Relaxed structures: I4/mmm Pt2Si(100) on Ima2 Sr2In2O5(100)

3 cells of Pt2Si(100) on 2 of Sr2In2O5(100), with [001] along [010]; the film is strained by +1.8% and −1.5% in the plane and +0.1% along its normal. The learned potential PET-MAD placed the film on the substrate, for up to three pairs of terminations. DFT then relaxed up to 6 Å on each side of the interface, with the rest of the substrate held and the rest of the film rigid, and the same atoms of each slab alone.

The interface (24 In, 60 O, 36 Pt, 18 Si and 24 Sr atoms), relaxed in r2SCAN+rVV10:
162
Lattice="0 6.0588 0 -11.6388 0 0 0 0 50.4" pbc="T T F"
O -8.737 3.75 7.584
O -2.918 3.75 7.584
In -8.796 5.621 7.919
In -2.977 5.621 7.919
O -8.995 0.558 9.603
O -3.175 0.558 9.603
O -6.152 2.569 9.795
O -0.333 2.569 9.795
Sr -8.594 2.961 9.978
Sr -2.775 2.961 9.978
Sr -11.636 0.275 10.275
Sr -5.816 0.275 10.275
O -10.197 4.578 11.605
O -4.378 4.578 11.605
O -7.301 4.659 11.617
O -1.481 4.659 11.617
In -5.864 3.071 11.806
In -0.044 3.071 11.806
In -8.776 0.038 11.95
In -2.956 0.038 11.95
O -10.242 1.531 12.154
O -7.311 1.492 12.235
O -4.423 1.531 12.154
O -1.492 1.492 12.235
Sr -8.704 3.174 13.571
Sr -2.884 3.174 13.571
Sr -11.613 5.915 13.571
Sr -5.794 5.915 13.571
O -6.117 3.508 14.065
O -0.298 3.508 14.065
O -9.027 5.58 14.065
O -3.208 5.58 14.065
In -8.54 0.377 15.836
In -2.721 0.377 15.836
O -6.45 0.711 15.836
O -0.631 0.711 15.836
O -9.36 2.318 15.836
O -3.541 2.318 15.836
In -11.45 2.652 15.836
In -5.63 2.652 15.836
O -6.117 3.508 17.608
O -0.298 3.508 17.608
O -9.027 5.58 17.608
O -3.208 5.58 17.608
Sr -8.704 3.174 18.102
Sr -2.884 3.174 18.102
Sr -11.613 5.915 18.102
Sr -5.794 5.915 18.102
O -7.301 1.479 19.532
O -1.481 1.479 19.532
O -10.21 1.55 19.532
O -4.391 1.55 19.532
In -8.778 0 19.8
In -2.959 0 19.8
In -5.869 3.029 19.8
In -0.049 3.029 19.8
O -10.21 4.509 20.067
O -4.391 4.509 20.067
O -7.301 4.579 20.067
O -1.481 4.579 20.067
Sr -11.613 0.144 21.498
Sr -5.794 0.144 21.498
Sr -8.704 2.885 21.498
Sr -2.884 2.885 21.498
O -9.027 0.479 21.991
O -3.208 0.479 21.991
O -6.117 2.551 21.991
O -0.298 2.551 21.991
In -11.45 3.407 23.763
In -5.63 3.407 23.763
O -9.36 3.741 23.763
O -3.541 3.741 23.763
O -6.45 5.347 23.763
O -0.631 5.347 23.763
In -8.54 5.682 23.763
In -2.721 5.682 23.763
O -9.027 0.479 25.534
O -3.208 0.479 25.534
O -6.117 2.551 25.534
O -0.298 2.551 25.534
Sr -5.784 0.162 25.973
Sr -8.659 2.889 25.996
Sr -2.885 2.867 26.018
Sr -11.587 0.127 26.055
O -4.322 4.464 27.344
O -7.267 4.66 27.321
O -10.133 4.359 27.568
O -1.354 4.684 27.644
In -0.06 3 27.739
In -5.892 3.054 27.68
In -8.815 6.042 27.723
In -2.979 6.057 27.705
O -4.486 1.464 27.885
O -7.42 1.567 27.881
O -10.401 1.356 28.116
O -1.604 1.61 28.081
Sr -5.944 5.907 29.27
Sr -8.615 3.133 29.428
Sr -3.254 3.135 29.427
Sr -0.265 6.004 29.614
O -5.872 3.518 29.767
O -8.509 5.589 29.853
O -3.101 5.615 29.872
O -0.072 3.386 30.309
O -8.457 2.082 31.629
O -3.367 2.078 31.63
In -8.113 5.889 31.812
In -3.723 5.888 31.79
Si -0.087 3.211 31.916
Pt -5.909 4.29 32.855
Pt -5.912 1.073 32.99
Pt -10.166 1.583 33.014
Pt -1.651 1.581 33
Si -7.815 2.809 32.989
Si -4.004 2.808 32.991
Pt -9.89 4.324 33.107
Pt -1.932 4.326 33.098
Pt -7.928 1.371 34.944
Pt -3.894 1.372 34.944
Si -9.838 5.92 34.949
Si -1.989 5.919 34.943
Pt -7.836 4.376 34.978
Pt -3.984 4.376 34.978
Si -5.91 5.875 34.987
Pt -0.095 1.357 35.066
Pt -0.095 4.355 35.084
Pt -5.913 1.332 36.932
Si -7.849 2.852 36.95
Pt -9.783 1.336 36.989
Pt -2.043 1.335 36.99
Si -3.976 2.852 36.95
Si -0.095 2.86 36.982
Pt -9.765 4.391 36.966
Pt -5.912 4.362 36.966
Pt -2.06 4.392 36.968
Pt -7.853 1.355 38.942
Pt -3.973 1.355 38.942
Pt -0.094 1.355 38.942
Pt -7.852 4.351 38.942
Pt -3.972 4.351 38.942
Pt -0.093 4.351 38.942
Si -9.791 5.882 38.946
Si -5.912 5.882 38.946
Si -2.032 5.882 38.946
Pt -9.794 1.353 40.876
Pt -5.914 1.353 40.876
Pt -2.035 1.353 40.876
Pt -9.793 4.353 40.877
Pt -5.914 4.353 40.877
Pt -2.034 4.353 40.877
Si -7.853 2.853 41.011
Si -3.974 2.853 41.011
Si -0.094 2.853 41.011
Pt -7.855 1.238 42.821
Pt -3.975 1.238 42.821
Pt -0.096 1.238 42.821
Pt -7.855 4.457 42.827
Pt -3.976 4.457 42.827
Pt -0.096 4.457 42.827
Si -9.794 5.879 42.868
Si -5.915 5.879 42.868
Si -2.035 5.879 42.868

The strained slab of I4/mmm Pt2Si(100) alone (36 Pt and 18 Si atoms), relaxed in r2SCAN+rVV10:
54
Lattice="0 6.0588 0 -11.6388 0 0 0 0 23.04" pbc="T T F"
Pt -9.802 1.447 6.648
Pt -5.922 1.447 6.648
Pt -2.042 1.447 6.648
Si -7.862 2.839 6.56
Si -3.982 2.839 6.56
Si -0.103 2.839 6.56
Pt -9.802 4.231 6.648
Pt -5.922 4.231 6.648
Pt -2.042 4.231 6.648
Si -9.802 5.868 8.458
Si -5.922 5.868 8.458
Si -2.043 5.868 8.458
Pt -7.862 1.307 8.589
Pt -3.982 1.307 8.589
Pt -0.103 1.307 8.589
Pt -7.862 4.371 8.589
Pt -3.982 4.371 8.589
Pt -0.103 4.371 8.589
Pt -9.802 1.31 10.529
Pt -5.923 1.31 10.529
Pt -2.043 1.31 10.529
Si -7.862 2.839 10.532
Si -3.983 2.839 10.532
Si -0.103 2.839 10.532
Pt -9.802 4.368 10.528
Pt -5.922 4.368 10.528
Pt -2.043 4.368 10.528
Pt -7.863 1.342 12.501
Pt -3.983 1.342 12.501
Pt -0.104 1.342 12.501
Pt -7.862 4.337 12.501
Pt -3.982 4.337 12.501
Pt -0.103 4.337 12.501
Si -9.801 5.869 12.505
Si -5.921 5.869 12.505
Si -2.042 5.869 12.505
Pt -9.804 1.339 14.435
Pt -5.924 1.339 14.435
Pt -2.045 1.339 14.435
Pt -9.803 4.339 14.435
Pt -5.924 4.339 14.435
Pt -2.044 4.339 14.435
Si -7.863 2.839 14.57
Si -3.984 2.839 14.57
Si -0.104 2.839 14.57
Pt -7.865 1.225 16.38
Pt -3.985 1.225 16.38
Pt -0.106 1.225 16.38
Pt -7.865 4.444 16.386
Pt -3.986 4.444 16.386
Pt -0.106 4.444 16.386
Si -9.804 5.866 16.426
Si -5.925 5.866 16.426
Si -2.045 5.866 16.426
